Relaxed surfaces of Ir4As3 (Pnma)

Miller indices refer to the conventional cell with roughly a = 12.1 Å, b = 3.5 Å, c = 10.3 Å. A slab's termination, or an adsorbate's site, needn't be the most stable one. Unless it was free, the lattice is the bulk crystal's, which may come from another functional.

A (011) slab (36 As and 48 Ir atoms), relaxed in r2SCAN with the first 32 atoms held:
84
Lattice="10.9209 0 0 0 11.9887 0 0 0 24.7109" pbc="T T F"
As 0.138 7.337 10.58
As 5.598 10.646 10.58
As 0.507 1.342 10.71
As 5.967 4.652 10.71
As 7.46 1.516 11.236
As 2 4.478 11.236
Ir 1.906 8.771 11.203
Ir 7.366 9.212 11.203
As 3.647 1.581 11.816
As 9.108 4.413 11.816
Ir 9.026 6.789 11.787
Ir 3.566 11.194 11.787
Ir 9.378 0.345 11.911
Ir 3.918 5.649 11.911
Ir 4.614 8.491 12.156
Ir 10.074 9.492 12.156
Ir 5.748 2.497 12.555
Ir 0.287 3.497 12.555
Ir 0.983 6.339 12.8
Ir 6.444 11.644 12.8
Ir 1.336 0.794 12.924
Ir 6.796 5.2 12.924
As 6.714 7.576 12.895
As 1.254 10.407 12.895
Ir 8.456 2.777 13.508
Ir 2.995 3.217 13.508
As 2.901 7.511 13.475
As 8.362 10.472 13.475
As 9.855 7.337 14.001
As 4.394 10.646 14.001
As 10.224 1.342 14.131
As 4.763 4.652 14.131
As 1.14 7.702 7.149
As 6.601 10.281 7.149
As 8.782 1.573 7.891
As 3.321 4.422 7.891
Ir 3.08 8.83 8.148
Ir 8.541 9.153 8.148
As 4.826 1.584 8.315
As 10.286 4.411 8.315
Ir 10.199 6.819 8.503
Ir 4.739 11.164 8.503
Ir 5.743 8.549 8.658
Ir 0.282 9.434 8.658
Ir 10.491 0.155 8.9
Ir 5.03 5.839 8.9
Ir 2.16 6.307 8.948
Ir 7.621 11.676 8.948
Ir 6.923 2.456 9.178
Ir 1.462 3.538 9.178
As 7.689 7.334 9.328
As 2.229 10.649 9.328
Ir 2.544 0.981 9.479
Ir 8.004 5.014 9.479
As 3.931 7.635 10.03
As 9.391 10.348 10.03
Ir 9.618 2.741 10.075
Ir 4.158 3.253 10.075
Ir 0.744 8.736 14.636
Ir 6.204 9.247 14.636
As 6.431 1.641 14.681
As 0.971 4.353 14.681
Ir 7.818 6.975 15.232
Ir 2.357 11.008 15.232
As 2.672 1.339 15.383
As 8.133 4.655 15.383
Ir 3.439 8.451 15.533
Ir 8.899 9.532 15.533
Ir 8.201 0.312 15.763
Ir 2.741 5.682 15.763
Ir 10.792 6.149 15.811
Ir 5.331 11.834 15.811
Ir 4.619 2.555 16.053
Ir 10.079 3.439 16.053
Ir 0.163 0.824 16.208
Ir 5.623 5.17 16.208
As 5.536 7.578 16.396
As 0.075 10.405 16.396
Ir 7.281 2.836 16.563
Ir 1.821 3.159 16.563
As 1.58 7.567 16.82
As 7.04 10.416 16.82
As 9.221 1.707 17.562
As 3.761 4.287 17.562

A (111) slab (48 As and 64 Ir atoms), relaxed in r2SCAN with the first 48 atoms held:
112
Lattice="10.9209 0 0 1.2039 12.4671 0 0 0 28.2015" pbc="T T F"
As 2.458 8.452 11.411
As 2 2.267 11.478
As 11.059 5.196 11.632
Ir 7.648 9.667 11.659
As 9.108 2.046 12.018
As 9.566 8.356 11.987
Ir 2.54 10.729 12.091
Ir 5.748 0 12.203
Ir 3.918 3.209 12.448
Ir 0.287 0.963 12.477
As 5.598 8.379 12.54
Ir 9.026 4.338 12.642
Ir 1.906 6.405 12.624
Ir 7.366 6.829 12.745
Ir 8.456 0.008 13.196
Ir 2.995 0.432 13.317
Ir 6.796 2.499 13.299
As 11.428 10.925 13.401
Ir 0.983 3.628 13.493
Ir 4.614 5.874 13.464
Ir 10.074 6.836 13.738
As 6.714 4.791 13.924
Ir 3.566 8.575 13.85
As 7.46 10.948 13.954
As 4.763 1.641 14.309
Ir 9.378 9.637 14.282
As 2.901 4.569 14.463
As 3.647 10.852 14.53
As 1.254 7.514 14.7
As 0.796 1.329 14.767
As 9.855 4.258 14.921
Ir 6.444 8.729 14.948
As 7.904 1.108 15.307
As 8.362 7.417 15.276
Ir 1.336 9.791 15.38
Ir 5.748 11.529 15.492
Ir 2.714 2.27 15.738
Ir 10.004 0.024 15.767
As 4.394 7.441 15.829
Ir 7.822 3.4 15.931
Ir 0.702 5.467 15.913
Ir 6.162 5.89 16.034
Ir 8.456 11.537 16.486
Ir 5.592 1.56 16.588
Ir 2.995 11.96 16.606
As 10.224 9.987 16.69
Ir 10.7 2.69 16.782
Ir 3.41 4.936 16.753
As 9.59 12.181 7.455
As 9.854 8.809 7.619
As 4.965 0.1 7.877
Ir 5.874 10.195 7.859
Ir 1.313 8.682 8.142
As 3.602 9.462 8.203
As 3.408 3.16 8.262
As 6.641 8.026 8.272
As 1.239 6.257 8.361
As 10.3 2.92 8.628
Ir 11.092 10.838 8.722
Ir 8.335 10.423 8.752
Ir 6.982 0.878 9.023
Ir 3.995 11.76 9.03
Ir 1.53 1.835 9.262
Ir 10.252 5.21 9.463
Ir 3.266 7.304 9.533
Ir 8.661 7.768 9.511
Ir 5.195 4.16 9.635
Ir 4.284 1.466 9.847
Ir 9.631 0.917 9.87
Ir 8.077 3.279 9.938
Ir 2.245 4.59 9.896
As 1.854 11.924 10.025
Ir 5.909 6.842 10.193
Ir 11.286 7.678 10.445
As 7.93 5.599 10.508
Ir 4.967 9.423 10.484
As 8.684 11.83 10.746
As 6.082 2.458 11.025
As 4.055 5.587 11.17
Ir 10.527 10.427 11.217
As 4.894 11.717 11.25
Ir 8.854 5.932 17.146
As 5.54 3.859 17.179
As 6.299 9.951 17.248
Ir 2.361 7.518 17.255
As 3.582 0.668 17.527
As 1.72 3.595 17.72
As 2.571 9.806 17.839
As 10.668 0.345 18.039
Ir 8.146 8.542 18.046
As 11.001 6.652 18.081
Ir 5.121 7.93 18.138
As 8.568 3.635 18.26
As 6.99 6.469 18.613
Ir 11.018 9.002 18.63
As 6.955 0.405 18.717
Ir 4.577 10.62 18.894
Ir 10.678 4.504 19.03
Ir 10.07 11.538 19.142
Ir 6.572 2.651 19.171
Ir 5.078 5.103 19.199
As 3.106 6.409 19.307
Ir 7.228 10.825 19.313
Ir 1.523 1.351 19.439
Ir 9.574 1.855 19.496
Ir 1.772 11.156 19.548
Ir 4.389 0.66 19.692
Ir 2.416 4.096 19.885
As 9.102 9.504 20.116
As 4.518 2.991 20.429
As 3.731 11.963 20.78
As 0.365 3.002 20.864

A (001) slab (24 As and 32 Ir atoms), relaxed in r2SCAN with the first 24 atoms held:
56
Lattice="7.2521 0 0 0 11.9887 0 0 0 24.6213" pbc="T T F"
As 2.72 1.516 10.728
As 6.346 1.516 10.728
Ir 0.907 5.2 10.794
Ir 4.533 5.2 10.794
Ir 2.72 9.212 10.828
Ir 6.346 9.212 10.828
As 0.907 7.576 10.881
As 4.533 7.576 10.881
Ir 0.907 11.644 11.167
Ir 4.533 11.644 11.167
Ir 0.907 2.497 11.905
Ir 4.533 2.497 11.905
As 2.72 4.652 12.311
As 6.346 4.652 12.311
As 2.72 10.646 12.702
As 6.346 10.646 12.702
Ir 0.907 8.491 13.107
Ir 4.533 8.491 13.107
Ir 0.907 5.649 13.845
Ir 4.533 5.649 13.845
As 0.907 1.581 14.132
As 4.533 1.581 14.132
Ir 2.72 3.217 14.185
Ir 6.346 3.217 14.185
As 0.907 1.465 7.097
As 4.533 7.592 7.596
As 0.907 7.837 7.603
Ir 3.046 9.471 8.235
Ir 6.019 9.471 8.235
As 4.533 11.408 8.615
Ir 2.366 0.383 8.703
Ir 6.699 0.383 8.703
As 2.702 4.464 8.817
As 6.363 4.464 8.817
Ir 0.907 2.872 9.039
As 0.907 10.375 9.012
Ir 2.644 6.867 9.122
Ir 6.421 6.867 9.122
Ir 4.533 3.002 9.169
Ir 4.533 11.132 14.108
Ir 0.907 11.151 14.127
As 2.733 7.413 14.216
As 6.332 7.413 14.216
Ir 2.788 0.865 15.71
Ir 6.277 0.865 15.71
Ir 4.533 9.043 15.837
Ir 0.907 8.989 15.854
As 0.907 4.596 16.199
As 4.533 5.692 16.319
As 2.72 10.502 16.251
As 6.345 10.502 16.251
Ir 2.316 6.723 16.363
Ir 6.749 6.723 16.363
Ir 3.124 3.744 16.647
Ir 5.941 3.744 16.647
As 4.533 1.867 17.312

A (010) slab (36 As and 48 Ir atoms), relaxed in r2SCAN with the first 28 atoms held:
84
Lattice="10.3013 0 0 0 11.9887 0 0 0 23.3851" pbc="T T F"
As 2.771 1.342 10.786
As 6.1 1.581 10.786
Ir 8.327 2.497 10.786
Ir 0.897 2.777 10.786
As 4.354 4.478 10.786
Ir 9.438 5.2 10.786
Ir 6.387 5.649 10.786
As 2.38 7.337 10.786
As 9.352 7.576 10.786
Ir 7.125 8.491 10.786
Ir 4.254 8.771 10.786
As 0.797 10.472 10.786
Ir 6.014 11.194 10.786
Ir 9.065 11.644 10.786
Ir 1.236 0.345 12.599
Ir 4.288 0.794 12.599
As 9.505 1.516 12.599
Ir 6.047 3.217 12.599
Ir 3.176 3.497 12.599
As 0.95 4.413 12.599
As 7.922 4.652 12.599
Ir 3.914 6.339 12.599
Ir 0.863 6.789 12.599
As 5.947 7.511 12.599
Ir 9.405 9.212 12.599
Ir 1.974 9.492 12.599
As 4.201 10.407 12.599
As 7.53 10.646 12.599
As 6.511 1.226 7.027
As 2.797 1.628 7.031
As 4.661 4.37 7.025
As 8.941 7.22 7.027
As 2.353 7.622 7.031
As 0.489 10.365 7.025
Ir 8.453 2.489 7.328
Ir 9.446 4.961 7.348
Ir 6.999 8.483 7.328
Ir 6.006 10.955 7.348
Ir 0.75 2.745 7.56
Ir 4.401 8.739 7.56
Ir 6.592 5.687 7.699
Ir 8.86 11.682 7.699
Ir 1.409 0.154 8.42
Ir 3.742 6.148 8.42
Ir 5.982 3.02 8.708
Ir 9.47 9.014 8.708
Ir 3.255 3.461 8.88
Ir 1.895 9.455 8.88
Ir 4.196 0.886 8.957
As 1.084 4.541 8.988
Ir 0.954 6.88 8.957
As 4.067 10.535 8.988
As 9.713 1.452 9.067
As 7.992 4.342 9.063
As 5.739 7.446 9.067
As 7.46 10.336 9.063
As 2.841 1.653 14.322
As 4.563 4.543 14.318
As 2.31 7.647 14.322
As 0.588 10.537 14.318
As 6.234 1.454 14.397
Ir 9.347 5.109 14.428
As 9.218 7.448 14.397
Ir 6.105 11.103 14.428
Ir 8.406 2.533 14.505
Ir 7.046 8.528 14.505
Ir 0.831 2.975 14.677
Ir 4.32 8.969 14.677
Ir 6.559 5.84 14.966
Ir 8.893 11.835 14.966
Ir 1.442 0.307 15.686
Ir 3.709 6.301 15.686
Ir 5.901 3.249 15.825
Ir 9.551 9.244 15.825
Ir 4.295 1.033 16.037
Ir 0.856 7.028 16.037
Ir 3.302 3.506 16.057
Ir 1.849 9.5 16.057
As 9.812 1.624 16.36
As 7.948 4.366 16.354
As 1.36 4.768 16.358
As 5.64 7.618 16.36
As 7.504 10.361 16.354
As 3.791 10.763 16.358
